Relaxed point defects in Ba3TaAs3O (Pnma)

Each is one defect in a periodic cell, named by the atoms that it adds and removes. Nearby atoms may have rearranged, and its site needn't be the most stable one. Unless it was free, the lattice is the bulk crystal's, which may come from another functional.

Pb in place of one As atom (As23Ba24O8PbTa8, charge -1), loosely relaxed in r2SCAN+rVV10:
64
Lattice="6.7468 -11.1126 0 -6.7468 -11.1126 0 0 0 -13.4978" pbc="T T T"
Ta -4.488 -13.889 -12.887
Ta 2.305 -13.747 -12.931
O -2.631 -13.907 -12.764
O 4.171 -13.827 -12.8
As 1.64 -11.574 -11.954
As -5.143 -11.735 -11.892
As 1.546 -4.927 -11.911
Ba 1.527 -19.491 -11.754
Pb 1.497 -16.054 -11.838
Ba 1.518 -8.314 -11.778
Ba -1.847 -16.189 -11.665
Ba -1.669 -11.661 -11.74
Ba 5.04 -11.596 -11.73
As -1.818 -8.349 -11.716
As 4.902 -8.344 -11.71
Ba -1.759 -5.011 -11.743
Ba 1.646 -11.662 -8.591
As 1.545 -8.346 -8.559
As 1.542 -19.481 -8.515
Ba -5.09 -11.636 -8.52
Ba -1.846 -8.335 -8.509
Ba 4.905 -8.34 -8.487
Ba 1.629 -5.064 -8.524
Ba 1.644 -16.188 -8.418
As -1.82 -16.058 -8.279
As -1.786 -11.725 -8.342
As 4.972 -11.735 -8.345
As -1.771 -4.952 -8.335
O 0.746 -13.887 -7.461
O 0.775 -2.788 -7.474
Ta -1.089 -2.788 -7.374
Ta -1.114 -13.888 -7.349
Ta 1.094 -19.477 -6.106
Ta 1.095 -8.344 -6.145
O -0.771 -19.466 -6.018
O -0.769 -8.341 -6.044
As 1.776 -10.509 -5.187
As 1.781 -6.189 -5.153
As 1.784 -17.313 -5.136
As -4.976 -10.533 -5.137
Ba -1.649 -17.187 -4.966
Ba -4.88 -13.913 -5.02
Ba 1.857 -13.887 -5.021
Ba -1.652 -10.607 -4.977
Ba 5.083 -10.62 -4.981
Ba -1.646 -6.074 -4.983
As -1.526 -2.79 -4.96
As -1.526 -13.888 -4.925
As 1.872 -13.846 -1.866
Ba 1.727 -17.16 -1.756
As -4.896 -13.89 -1.812
Ba -5.015 -10.607 -1.771
Ba 1.715 -10.575 -1.806
Ba 1.727 -6.061 -1.78
Ba -1.456 -13.928 -1.68
Ba -1.52 -2.775 -1.747
As -1.608 -17.29 -1.61
As -1.6 -10.512 -1.608
As 5.168 -10.489 -1.617
As -1.58 -6.185 -1.622
O -4.132 -8.344 -0.733
O 2.607 -8.323 -0.739
Ta -2.27 -8.342 -0.632
Ta 4.47 -8.336 -0.631

Pb in place of one As atom (As23Ba24O8PbTa8, charge +1, atomic moments summing to 0.8 μB), loosely relaxed in r2SCAN+rVV10:
64
Lattice="6.7468 -11.1126 0 -6.7468 -11.1126 0 0 0 -13.4978" pbc="T T T"
Ta -4.476 -13.897 -12.873
Ta 2.27 -13.885 -12.873
O -2.615 -13.891 -12.773
O 4.131 -13.887 -12.773
Ba 1.469 -19.449 -11.987
As 1.589 -16.066 -11.931
As -5.159 -11.718 -11.929
As 1.584 -11.732 -11.881
As 1.59 -4.94 -11.882
Ba -1.728 -11.611 -11.756
As -1.866 -8.331 -11.759
Ba 1.522 -8.336 -11.771
Ba -1.728 -5.052 -11.753
Ba -1.733 -16.157 -11.714
Ba 5.016 -11.621 -11.714
As 4.892 -8.332 -11.646
Pb 1.601 -19.447 -8.599
Ba 1.669 -15.984 -8.599
Ba -5.079 -11.798 -8.599
Ba -1.681 -8.331 -8.552
Ba 1.653 -11.603 -8.521
As 1.568 -8.335 -8.536
Ba 1.652 -5.069 -8.52
As -1.787 -11.701 -8.357
Ba 4.802 -8.332 -8.411
As -1.793 -4.963 -8.359
As -1.762 -16.047 -8.328
As 4.984 -11.732 -8.327
O 0.75 -13.844 -7.46
O 0.749 -2.826 -7.461
Ta -1.115 -13.864 -7.366
Ta -1.116 -2.804 -7.365
Ta 1.122 -8.335 -6.109
O -0.737 -8.334 -6.046
O -0.825 -19.446 -5.898
Ta 1.02 -19.447 -5.837
As 1.774 -17.237 -5.155
As -4.975 -10.546 -5.158
As 1.768 -10.503 -5.14
As 1.773 -6.17 -5.139
Ba -4.925 -13.931 -4.993
As -1.568 -13.857 -4.955
Ba 1.823 -13.856 -4.993
Ba -1.653 -10.582 -4.984
Ba -1.653 -6.084 -4.984
As -1.567 -2.809 -4.953
Ba -1.699 -17.122 -4.929
Ba 5.049 -10.658 -4.929
Ba 1.745 -17.143 -1.799
As -4.911 -13.909 -1.791
As 1.84 -13.87 -1.793
Ba -5.001 -10.638 -1.8
Ba 1.732 -10.596 -1.751
Ba 1.732 -6.072 -1.751
Ba -1.522 -13.89 -1.725
Ba -1.521 -2.773 -1.725
As -1.567 -17.289 -1.558
As -1.572 -10.51 -1.628
As 5.181 -10.49 -1.563
As -1.577 -6.152 -1.623
O -4.113 -8.335 -0.837
Ta -2.252 -8.334 -0.689
O 2.626 -8.334 -0.705
Ta 4.486 -8.334 -0.585

Pb in place of one As atom (As23Ba24O8PbTa8, charge +3, atomic moments summing to 0.9 μB), loosely relaxed in r2SCAN+rVV10:
64
Lattice="6.7468 -11.1126 0 -6.7468 -11.1126 0 0 0 -13.4978" pbc="T T T"
Ta -4.564 -13.879 -12.904
O -2.712 -13.886 -12.938
Ta 2.105 -13.78 -12.693
O 3.933 -13.977 -12.628
Ba -1.832 -11.503 -12.053
Ba -1.884 -16.263 -12.004
As -5.164 -11.705 -11.906
As 1.626 -11.549 -11.853
As 1.626 -4.94 -11.866
Ba 1.55 -19.588 -11.752
Ba 5.062 -11.654 -11.757
As 4.964 -8.373 -11.793
As -1.838 -8.264 -11.772
Ba 1.566 -8.267 -11.728
Ba -1.577 -5.042 -11.731
Pb 0.12 -13.974 -10.395
As -1.442 -11.923 -8.705
As -1.431 -16.116 -8.585
Ba -1.64 -8.4 -8.57
Ba 5.091 -8.406 -8.583
Ba -4.934 -11.739 -8.535
As -4.996 -8.416 -8.546
As 1.745 -8.369 -8.51
Ba 1.846 -5.075 -8.471
As 5.184 -11.773 -8.426
As -1.565 -5.039 -8.429
Ba 1.94 -11.631 -8.316
Ba 1.951 -16.267 -8.25
Ta -0.892 -13.989 -7.408
Ta -1.014 -2.845 -7.417
O 0.848 -2.845 -7.437
O 0.964 -13.969 -7.244
O -0.664 -19.521 -6.101
Ta 1.196 -19.535 -6.147
O -0.664 -8.392 -6.081
Ta 1.199 -8.384 -6.113
As -4.911 -10.596 -5.185
As 1.819 -17.354 -5.132
Ba -1.634 -17.283 -5.064
As -1.672 -13.943 -5.115
As 1.808 -10.564 -5.099
As 1.823 -6.208 -5.134
Ba -4.998 -13.955 -4.955
Ba 5.135 -10.659 -5.035
Ba -1.61 -10.619 -5.033
Ba -1.595 -6.137 -5.008
As -1.62 -2.844 -5.024
Ba 1.807 -13.917 -4.809
Ba 1.654 -17.273 -1.909
Ba -1.793 -13.891 -1.902
Ba 5.008 -13.907 -1.754
Ba -5.11 -10.596 -1.826
Ba 1.643 -10.578 -1.786
Ba 1.633 -6.107 -1.795
As 1.577 -2.793 -1.774
As -1.642 -17.317 -1.713
As 5.054 -10.565 -1.653
As -1.666 -10.43 -1.732
As -1.713 -6.096 -1.616
As 1.511 -13.966 -1.522
O 2.581 -8.354 -0.724
Ta 4.444 -8.378 -0.7
O -4.201 -8.313 -0.724
Ta -2.333 -8.284 -0.682

Pb in place of one As atom (As23Ba24O8PbTa8, charge +2, atomic moments summing to 0.4 μB), loosely relaxed in r2SCAN+rVV10:
64
Lattice="6.7468 -11.1126 0 -6.7468 -11.1126 0 0 0 -13.4978" pbc="T T T"
Ta 2.383 -13.633 -13
Ta -4.486 -13.882 -12.91
O -2.634 -13.911 -12.758
O 4.213 -13.808 -12.79
Pb 1.395 -16.049 -11.966
As -5.149 -11.744 -11.909
As 1.602 -11.629 -11.905
As 1.518 -4.918 -11.939
Ba 1.459 -19.592 -11.809
Ba 1.45 -8.299 -11.801
Ba -1.736 -11.623 -11.724
As 4.846 -8.356 -11.669
As -1.911 -8.302 -11.682
Ba -1.696 -5.011 -11.72
Ba -1.995 -16.216 -11.622
Ba 5.085 -11.591 -11.648
As 1.501 -19.486 -8.567
As 1.512 -8.336 -8.573
Ba -5.084 -11.652 -8.518
Ba 1.653 -11.622 -8.526
Ba -1.88 -8.34 -8.468
Ba 1.62 -5.061 -8.511
Ba 1.636 -16.221 -8.424
As -1.768 -11.739 -8.35
Ba 4.86 -8.345 -8.441
As -1.815 -4.933 -8.375
As -1.781 -16.068 -8.32
As 4.968 -11.725 -8.313
O 0.769 -13.905 -7.479
O 0.754 -2.797 -7.479
Ta -1.091 -13.895 -7.363
Ta -1.107 -2.784 -7.372
Ta 1.096 -19.477 -6.152
Ta 1.108 -8.341 -6.152
O -0.762 -19.456 -6.011
O -0.751 -8.34 -6.029
As 1.813 -17.289 -5.233
As -4.953 -10.507 -5.165
As 1.802 -10.506 -5.189
As 1.806 -6.186 -5.167
Ba 1.883 -13.871 -5.07
Ba -4.867 -13.902 -5.048
Ba -1.636 -10.606 -4.974
Ba 5.121 -10.614 -4.959
Ba -1.612 -6.07 -4.983
As -1.526 -2.79 -4.955
Ba -1.637 -17.189 -4.939
As -1.511 -13.9 -4.944
Ba 1.791 -17.257 -1.984
Ba 1.737 -10.534 -1.855
As -4.865 -13.886 -1.832
As 1.852 -13.902 -1.841
Ba -4.993 -10.609 -1.811
Ba 1.743 -6.056 -1.805
Ba -1.433 -2.775 -1.756
Ba -1.498 -13.887 -1.701
As -1.56 -10.472 -1.575
As 5.173 -10.488 -1.559
As -1.584 -6.154 -1.571
As -1.483 -17.269 -1.488
O -4.144 -8.328 -0.757
O 2.621 -8.311 -0.746
Ta -2.283 -8.319 -0.608
Ta 4.48 -8.335 -0.586

Pb in place of one As atom (As47Ba48O16PbTa16, atomic moments summing to 0.4 μB), relaxed in r2SCAN+rVV10:
128
Lattice="13.4936 11.1126 0 13.4936 -11.1126 0 0 11.1126 -13.4978" pbc="T T T"
Ta 15.831 8.542 -12.966
Ta 22.524 8.337 -12.886
Ta 8.989 8.356 -12.884
Ta 15.766 19.464 -12.88
O 10.846 8.331 -12.755
O 4.135 8.356 -12.77
O 17.69 8.43 -12.817
O 10.893 19.443 -12.775
As 8.267 6.2 -11.915
As 21.846 6.179 -11.904
As 1.589 10.497 -11.895
As 8.329 10.527 -11.92
As 21.849 10.5 -11.916
As 15.11 10.626 -11.937
As 15.072 17.316 -11.903
Ba 14.975 2.705 -11.766
Pb 14.96 6.209 -11.825
Ba 8.257 13.903 -11.775
Ba 21.728 13.891 -11.784
Ba 14.997 13.95 -11.782
As 11.609 2.749 -11.691
As 18.378 2.823 -11.695
Ba 11.587 6.017 -11.675
Ba 4.995 6.088 -11.7
Ba 18.561 6.147 -11.704
Ba 5.018 10.633 -11.725
Ba 11.777 10.592 -11.728
Ba 25.262 10.589 -11.706
Ba 18.562 10.665 -11.709
As 11.645 13.884 -11.691
As 18.38 13.929 -11.689
Ba 11.764 17.174 -11.711
As 8.27 2.786 -8.554
As 21.768 2.779 -8.553
As 15.019 13.884 -8.563
Ba 15.144 -0.527 -8.519
As 15.013 2.749 -8.53
Ba 11.636 2.77 -8.461
Ba 18.378 2.786 -8.475
Ba 1.641 6.056 -8.53
Ba 8.378 6.063 -8.519
Ba 21.896 6.069 -8.517
Ba 8.4 10.604 -8.539
Ba 15.151 10.591 -8.547
Ba 21.892 10.607 -8.526
Ba 11.634 13.879 -8.475
Ba 18.372 13.898 -8.466
Ba 15.163 6.022 -8.37
As 11.707 -0.628 -8.32
As 4.949 6.173 -8.326
As 11.706 6.166 -8.306
As 18.476 6.172 -8.319
As 25.208 6.159 -8.326
As 4.963 10.501 -8.349
As 11.716 10.489 -8.349
As 18.462 10.5 -8.332
O 14.252 -2.792 -7.478
O 7.509 8.337 -7.485
O 14.261 8.34 -7.455
O 21.012 8.341 -7.463
Ta 5.646 8.34 -7.377
Ta 12.398 8.335 -7.361
Ta 19.149 8.339 -7.356
Ta 12.39 -2.791 -7.35
Ta 7.841 2.782 -6.133
Ta 14.585 2.758 -6.114
Ta 21.337 2.777 -6.133
Ta 14.593 13.882 -6.142
O 5.978 2.784 -6.023
O 12.722 2.765 -6.007
O 19.474 2.779 -6.026
O 12.73 13.883 -6.031
As 8.528 0.621 -5.165
As 15.275 0.591 -5.173
As 22.022 0.61 -5.174
As 1.791 4.932 -5.182
As 8.525 4.94 -5.154
As 22.019 4.936 -5.154
As 15.273 11.721 -5.168
Ba 15.371 -2.785 -5.052
As 15.274 4.917 -5.121
Ba 8.618 -2.778 -5.022
Ba 5.092 0.514 -4.969
Ba 11.845 0.491 -4.956
Ba 18.586 0.51 -4.981
Ba 18.595 5.045 -4.95
Ba 25.338 5.036 -4.963
Ba 5.1 5.057 -4.967
As 5.23 8.34 -4.959
Ba 8.611 8.334 -5.04
Ba 15.35 8.348 -5.012
Ba 11.84 11.619 -4.973
As 11.984 -2.793 -4.922
Ba 11.838 5.039 -4.948
As 11.967 8.33 -4.941
As 18.712 8.337 -4.935
As 15.398 -2.711 -1.874
Ba 15.198 -6.05 -1.844
As 8.601 -2.762 -1.811
Ba 18.762 -2.74 -1.752
Ba 1.721 0.531 -1.787
Ba 8.471 0.52 -1.783
Ba 21.963 0.507 -1.795
Ba 15.212 0.569 -1.827
Ba 8.464 5.052 -1.772
Ba 15.214 5.079 -1.765
Ba 21.953 5.053 -1.775
As 8.611 8.334 -1.811
As 15.341 8.358 -1.801
Ba 5.241 -2.755 -1.711
Ba 12.034 -2.802 -1.664
Ba 11.985 8.334 -1.72
As 11.886 -6.186 -1.576
As 11.899 0.621 -1.586
As 25.391 0.609 -1.594
As 5.145 0.662 -1.584
As 18.656 0.664 -1.598
As 11.903 4.945 -1.572
As 5.129 4.988 -1.578
As 18.637 4.977 -1.575
O 16.077 -8.3 -0.727
O 9.352 2.786 -0.72
O 16.098 2.81 -0.728
O 22.829 2.771 -0.728
Ta 11.199 -8.35 -0.619
Ta 4.447 2.822 -0.613
Ta 11.216 2.78 -0.612
Ta 17.961 2.812 -0.615
